Relaxed structures: Fm-3m Mg2Sn(111) on R-3c Al2O3(0001)

1 cell of Mg2Sn(111) on 1 of Al2O3(0001), with [01-1] along [1-210]; the film is strained by −0.3% and −0.3% in the plane and +0.3% along its normal. The learned potential PET-MAD placed the film on the substrate, for up to three pairs of terminations. DFT then relaxed up to 6 Å on each side of the interface, with the rest of the substrate held and the rest of the film rigid, and the same atoms of each slab alone.

The interface (16 Al, 12 Mg, 24 O and 6 Sn atoms), relaxed in r2SCAN+rVV10:
58
Lattice="4.7491 0 0 -2.3745 4.1128 0 0 0 51.84" pbc="T T F"
Al 0.001 2.742 6.617
O 3.249 0.062 6.81
O 0.804 1.268 6.81
O 3.071 2.781 6.809
Al 2.375 1.37 7.693
Al 0 0 7.956
O 1.637 0.089 8.957
O 3.853 1.371 8.958
O 1.634 2.649 8.956
Al 0 2.741 9.831
Al 2.374 1.371 10.288
O 0.727 1.482 11.134
O -1.454 2.742 11.134
O 0.727 4.001 11.134
Al 0 0 11.972
Al 0 2.742 12.455
O 1.454 0 13.293
O -0.727 1.26 13.293
O 1.647 2.853 13.293
Al 2.374 1.371 14.131
Al 0 0 14.613
O 3.102 0.111 15.451
O 0.92 1.371 15.451
O 3.102 2.631 15.451
Al 0 2.742 16.29
Al 2.374 1.371 16.772
O -0.727 1.482 17.61
O 1.454 2.742 17.61
O -0.727 4.001 17.61
Al 0 0 18.451
Al 0 2.742 18.929
O 3.284 0.002 19.778
O 0.732 1.267 19.778
O 3.105 2.843 19.778
Al 2.374 1.371 20.688
Al 2.374 4.112 21.067
O 1.602 0.116 21.937
O 3.845 1.329 21.941
O 1.673 2.665 21.937
Al 0 2.742 22.5
Mg 2.376 1.373 23.601
Sn 0.02 2.753 25.09
Mg 0.017 0.009 25.931
Mg 0.006 2.748 27.952
Sn 0.008 0.004 28.891
Mg 2.382 1.375 29.866
Mg 0.008 0.004 31.817
Sn 2.382 1.375 32.792
Mg 0.008 2.746 33.767
Mg 2.382 1.375 35.717
Sn 0.008 2.746 36.693
Mg 0.008 0.004 37.668
Mg 0.008 2.746 39.618
Sn 0.008 0.004 40.593
Mg 2.385 1.377 41.601
Mg 0.011 0.006 43.484
Sn 2.383 1.374 44.574
Mg 0.009 2.748 45.234

The strained slab of Fm-3m Mg2Sn(111) alone (12 Mg and 6 Sn atoms), relaxed in r2SCAN+rVV10:
18
Lattice="4.7491 0 0 -2.3745 4.1128 0 0 0 34.56" pbc="T T F"
Mg 2.374 1.366 6.788
Sn -0.005 2.737 7.446
Mg 2.374 4.106 8.537
Mg -0.002 2.737 10.416
Sn 2.369 4.11 11.429
Mg 2.37 1.368 12.404
Mg 2.369 4.11 14.354
Sn 2.37 1.368 15.33
Mg -0.005 2.739 16.305
Mg 2.37 1.368 18.255
Sn -0.005 2.739 19.23
Mg 2.369 4.11 20.205
Mg -0.005 2.739 22.156
Sn 2.369 4.11 23.131
Mg 2.372 1.37 24.139
Mg 2.373 4.112 26.022
Sn 2.371 1.367 27.112
Mg -0.003 2.74 27.771
